Relaxed crystal structures

Sr2NiPoO6 (C2/m), relaxed in r2SCAN+U:
{"group": "C2/m", "cell": {"a": 9.896, "b": 5.69, "c": 5.775, "beta": 125.68}, "sites": [["Sr", "4i", 0.2513, 0, 0.7581], ["Ni", "2a", 0, 0, 0], ["Po", "2d", 0, 0.5, 0.5], ["O", "4i", 0.2513, 0, 0.3251], ["O", "8j", 0.0405, 0.2499, 0.788]]}

SrNiO3 (P63/mmc), relaxed in r2SCAN+U:
{"group": "P6_3/mmc", "cell": {"a": 5.379, "c": 4.734}, "sites": [["Sr", "2d", "1/3", "2/3", 0.75], ["Ni", "2a", 0, 0, 0], ["O", "6h", 0.1541, 0.3082, 0.25]]}

SrNiO2 (Cmcm), relaxed in r2SCAN+U:
{"group": "Cmcm", "cell": {"a": 3.67, "b": 16.078, "c": 3.746}, "sites": [["Sr", "4c", 0, 0.3335, 0.25], ["Ni", "4c", 0, 0.0627, 0.25], ["O", "4c", 0, 0.9469, 0.25], ["O", "4c", 0, 0.1789, 0.25]]}

Sr5Ni3O12 (P-1), relaxed in r2SCAN+U:
{"group": "P-1", "cell": {"a": 5.391, "b": 5.522, "c": 10.444, "alpha": 93.01, "beta": 102.13, "gamma": 118.42}, "sites": [["Sr", "1a", 0, 0, 0], ["Sr", "2i", 0.2593, 0.136, 0.3929], ["Sr", "2i", 0.4607, 0.7675, 0.187], ["Ni", "1g", 0, 0.5, 0.5], ["Ni", "2i", 0.1743, 0.541, 0.7394], ["O", "2i", 0.0569, 0.2311, 0.816], ["O", "2i", 0.203, 0.7608, 0.8872], ["O", "2i", 0.2088, 0.5982, 0.371], ["O", "2i", 0.2144, 0.3589, 0.5974], ["O", "2i", 0.2484, 0.8263, 0.626], ["O", "2i", 0.4435, 0.2976, 0.1679]]}

Sr6Ni2O9 (I4/m), relaxed in r2SCAN+U:
{"group": "I4/m", "cell": {"a": 6.822, "c": 11.155}, "sites": [["Sr", "4e", 0, 0, 0.2458], ["Sr", "8h", 0.1568, 0.321, 0], ["Ni", "4d", 0, 0.5, 0.25], ["O", "2a", 0, 0, 0], ["O", "16i", 0.114, 0.3247, 0.3566]]}

Sr6Ni2O9 (I4/m), relaxed in r2SCAN:
{"group": "I4/m", "cell": {"a": 6.816, "c": 11.158}, "sites": [["Sr", "4e", 0, 0, 0.2454], ["Sr", "8h", 0.1567, 0.3212, 0], ["Ni", "4d", 0, 0.5, 0.25], ["O", "2a", 0, 0, 0], ["O", "16i", 0.1146, 0.3252, 0.3566]]}

Ni8O9 (Immm), relaxed in r2SCAN+U:
{"group": "Immm", "cell": {"a": 8.847, "b": 2.905, "c": 12.538}, "sites": [["Ni", "4e", 0.3353, 0, 0], ["Ni", "4i", 0, 0, 0.3302], ["Ni", "8m", 0.3378, 0, 0.3403], ["O", "4i", 0, 0, 0.1726], ["O", "8m", 0.3311, 0, 0.1675], ["O", "2c", 0.5, 0.5, 0], ["O", "4f", 0.1958, 0.5, 0]]}
